Relaxed crystal structures

IrB2 (Pmmn), relaxed in r2SCAN+rVV10:
{"group": "Pmmn", "origin": 2, "cell": {"a": 3.133, "b": 4.521, "c": 4.011}, "sites": [["Ir", "2a", 0.25, 0.25, 0.1647], ["B", "4e", 0.25, 0.0505, 0.6507]]}

IrB2 (P63/mmc), relaxed in r2SCAN+rVV10:
{"group": "P6_3/mmc", "cell": {"a": 3.05, "c": 7.028}, "sites": [["Ir", "2c", "1/3", "2/3", 0.25], ["B", "4f", "1/3", "2/3", 0.559]]}

IrB2 (C2/m), relaxed in r2SCAN+rVV10:
{"group": "C2/m", "cell": {"a": 7.406, "b": 2.954, "c": 5.968, "beta": 120.49}, "sites": [["Ir", "4i", 0.3001, 0, 0.2485], ["B", "4i", 0.9802, 0, 0.1481], ["B", "4i", 0.6282, 0, 0.3495]]}

IrB2 (C2/m), relaxed in r2SCAN+rVV10:
{"group": "C2/m", "cell": {"a": 7.674, "b": 2.852, "c": 5.574, "beta": 114.03}, "sites": [["Ir", "4i", 0.0093, 0, 0.2594], ["B", "4i", 0.2521, 0, 0.1065], ["B", "4i", 0.3138, 0, 0.444]]}

IrB2 (R-3m), relaxed in r2SCAN+rVV10:
{"group": "R-3m", "cell": {"a": 2.982, "c": 10.86}, "sites": [["Ir", "3a", 0, 0, 0], ["B", "6c", 0, 0, 0.1968]]}

IrB2 (C2/m), relaxed in r2SCAN+rVV10:
{"group": "C2/m", "cell": {"a": 11.245, "b": 3.049, "c": 4.958, "beta": 94.41}, "sites": [["Ir", "2a", 0, 0, 0], ["Ir", "4i", 0.3479, 0, 0.3017], ["B", "4i", 0.1431, 0, 0.3502], ["B", "4i", 0.1998, 0, 0.0135], ["B", "4i", 0.4587, 0, 0.6633]]}

IrB2 (I4/mmm), relaxed in r2SCAN+rVV10:
{"group": "I4/mmm", "cell": {"a": 2.894, "c": 6.681}, "sites": [["Ir", "2a", 0, 0, 0], ["B", "4d", 0, 0.5, 0.25]]}
